Relaxed surfaces of MgIn2I4 (P42/mbc)

Miller indices refer to the conventional cell with roughly a = 12.0 Å, c = 8.6 Å. A slab's termination, or an adsorbate's site, needn't be the most stable one. Unless it was free, the lattice is the bulk crystal's, which may come from another functional.

A (110) slab (32 I, 16 In and 8 Mg atoms), relaxed in r2SCAN with the first 16 atoms held:
56
Lattice="8.6881 0 0 0 16.934 0 0 0 30.7772" pbc="T T F"
In 0 0.248 13.177
I 0 4.066 13.171
I 4.344 4.401 13.171
In 4.344 8.219 13.177
I 2.172 12.7 14.052
I 6.516 12.7 14.052
In 0 10.679 15.14
In 4.344 14.722 15.14
In 4.344 2.212 15.637
In 0 6.255 15.637
I 2.172 4.233 16.725
I 6.516 4.233 16.725
In 4.344 8.715 17.6
I 4.344 12.533 17.606
I 0 12.868 17.606
In 0 16.686 17.6
In 4.344 10.426 7.821
In 0 14.975 7.821
I 2.172 12.7 8.171
I 6.516 12.7 8.171
In 4.344 0.747 9
In 0 7.72 9
I 4.344 4.099 9.123
I 0 4.368 9.123
I 4.344 10.669 11.006
I 0 14.732 11.006
Mg 2.172 4.233 11.121
Mg 6.516 4.233 11.121
Mg 2.172 12.7 11.136
Mg 6.516 12.7 11.136
I 2.187 1.33 11.205
I 6.501 1.33 11.205
I 2.157 7.137 11.205
I 6.531 7.137 11.205
I 0 10.737 11.223
I 4.344 14.663 11.223
I 4.344 2.27 19.554
Mg 2.172 4.233 19.641
Mg 6.516 4.233 19.641
I 0 6.197 19.554
I 2.157 9.797 19.572
I 6.531 9.797 19.572
I 2.187 15.604 19.572
I 6.501 15.604 19.572
Mg 2.172 12.7 19.656
Mg 6.516 12.7 19.656
I 0 2.202 19.771
I 4.344 6.265 19.771
I 0 12.566 21.654
I 4.344 12.835 21.654
In 0 9.214 21.777
In 4.344 16.187 21.777
I 2.172 4.233 22.606
I 6.516 4.233 22.606
In 0 1.959 22.956
In 4.344 6.508 22.956

A (100) slab (16 I, 8 In and 4 Mg atoms), relaxed in r2SCAN with the first 16 atoms held:
28
Lattice="8.6881 0 0 0 11.9741 0 0 0 28.8221" pbc="T T F"
Mg 2.172 5.987 11.418
Mg 6.516 5.987 11.418
I 0 4.443 12.725
In 0 10.235 12.806
I 4.344 4.68 12.961
In 4.344 1.388 13.157
I 2.172 8.036 13.466
I 6.516 8.036 13.466
I 2.172 2.048 15.356
I 6.516 2.048 15.356
In 4.344 7.375 15.665
I 4.344 10.667 15.861
In 0 4.248 16.016
I 0 10.43 16.097
Mg 2.172 0 17.405
Mg 6.516 0 17.405
In 4.344 5.297 7.581
I 2.213 3.817 9.417
I 6.475 3.817 9.417
I 4.344 7.377 9.938
I 0 7.438 10.099
In 0 1.982 10.685
In 0 7.969 18.138
I 0 1.451 18.723
I 4.344 1.39 18.884
I 2.213 9.804 19.405
I 6.475 9.804 19.405
In 4.344 11.284 21.241

A (201) slab (48 I, 24 In and 12 Mg atoms), relaxed in r2SCAN with the first 28 atoms held:
84
Lattice="11.9741 0 0 0 21.1024 0 0 0 28.2211" pbc="T T F"
I 2.048 0.806 12.1
I 3.939 11.357 12.1
I 10.43 3.015 12.722
In 4.599 8.321 12.678
I 7.531 13.566 12.722
In 1.388 18.872 12.678
In 4.248 2.969 12.789
I 1.307 8.21 12.839
In 1.74 13.52 12.789
I 4.68 18.761 12.839
Mg 0 5.545 12.878
Mg 5.987 16.096 12.878
I 9.926 10.285 13.656
I 8.036 20.836 13.656
I 2.048 4.383 14.565
I 3.939 14.934 14.565
Mg 0 9.122 15.343
Mg 5.987 19.673 15.343
In 10.235 1.147 15.432
I 10.667 6.458 15.382
In 7.727 11.698 15.432
I 7.294 17.009 15.382
I 4.443 1.101 15.499
In 7.375 6.347 15.543
I 1.544 11.652 15.499
In 10.586 16.898 15.543
I 8.036 3.31 16.121
I 9.926 13.862 16.121
I 7.604 7.063 7.24
I 10.357 17.614 7.24
In 3.022 4.727 7.677
In 2.965 15.279 7.677
I 1.141 0.685 7.86
I 4.846 11.236 7.86
I 9.712 2.94 8.511
Mg 6.107 8.841 8.541
I 8.249 13.491 8.511
Mg 11.854 19.392 8.541
I 5.028 2.688 8.788
I 0.959 13.239 8.788
In 2.107 10.368 9.467
In 3.88 20.919 9.467
I 4.085 7.302 9.664
I 1.902 17.853 9.664
In 7.599 4.86 9.824
In 10.362 15.411 9.824
Mg 11.657 2.057 10.284
Mg 6.304 12.608 10.284
I 1.41 4.379 10.439
I 4.577 14.931 10.439
In 10.781 9.67 10.667
I 7.388 9.895 10.744
In 7.18 20.222 10.667
I 10.573 20.446 10.744
I 9.996 6.728 11.183
I 7.965 17.279 11.183
I 1.978 7.94 17.038
I 4.009 18.491 17.038
I 4.586 4.772 17.477
I 1.401 15.324 17.477
In 1.193 4.997 17.555
In 4.794 15.548 17.555
I 10.564 10.288 17.782
I 7.397 20.839 17.782
Mg 5.67 2.059 17.937
Mg 0.317 12.61 17.937
In 4.375 9.808 18.397
In 1.612 20.359 18.397
I 7.89 7.365 18.557
I 10.072 17.916 18.557
In 9.868 4.299 18.754
In 8.094 14.851 18.754
I 11.015 1.429 19.433
I 6.946 11.98 19.433
I 3.725 1.177 19.71
Mg 5.867 5.826 19.68
I 2.262 11.728 19.71
Mg 0.12 16.378 19.68
I 7.128 3.431 20.361
I 10.833 13.982 20.361
In 8.952 9.94 20.544
In 9.009 20.491 20.544
I 4.37 7.605 20.981
I 1.617 18.156 20.981

A (101) slab (32 I, 16 In and 8 Mg atoms), relaxed in r2SCAN with the first 22 atoms held:
56
Lattice="11.9741 0 0 0 14.794 0 0 0 27.2941" pbc="T T F"
In 4.248 13.927 10.946
I 7.294 6.404 11.038
In 10.586 6.245 11.153
Mg 0 1.532 11.889
Mg 5.987 8.929 11.889
In 4.599 4.216 12.625
I 1.307 4.057 12.74
In 10.235 11.328 12.832
I 4.443 11.262 12.879
I 3.939 7.271 13.092
I 2.048 14.668 13.092
I 9.926 5.741 14.202
I 8.036 13.138 14.202
I 7.531 9.147 14.415
In 1.74 9.081 14.462
I 10.667 1.558 14.554
In 7.375 1.4 14.669
Mg 0 4.083 15.405
Mg 5.987 11.48 15.405
In 1.388 14.164 16.142
In 7.727 6.482 16.348
I 4.68 14.005 16.256
I 7.448 8.048 6.787
I 10.045 0.882 6.957
I 7.636 4.19 7.251
I 10.591 11.722 7.319
In 10.94 3.775 7.825
In 6.434 10.775 7.765
Mg 6.058 6.374 8.542
Mg 11.759 14.026 8.557
In 7.478 1.607 8.902
I 2.078 12.354 9.165
I 1.344 1.527 9.33
I 4.107 4.569 9.424
I 4.459 8.802 9.378
In 11.701 10.256 9.694
I 8.053 10.524 10.626
I 9.727 3.145 10.821
I 10.343 14.011 10.988
I 1.631 6.399 16.306
I 2.248 2.47 16.473
I 3.921 9.886 16.668
In 0.273 10.153 17.6
I 7.867 1.046 17.87
I 7.515 11.607 17.916
I 10.631 4.088 17.964
I 9.897 8.055 18.129
In 4.496 4.008 18.392
Mg 0.215 6.383 18.737
Mg 5.916 14.036 18.752
In 1.034 1.84 19.469
In 5.541 9.634 19.529
I 4.338 1.425 20.043
I 1.384 8.687 19.975
I 1.929 4.733 20.337
I 4.526 12.361 20.507
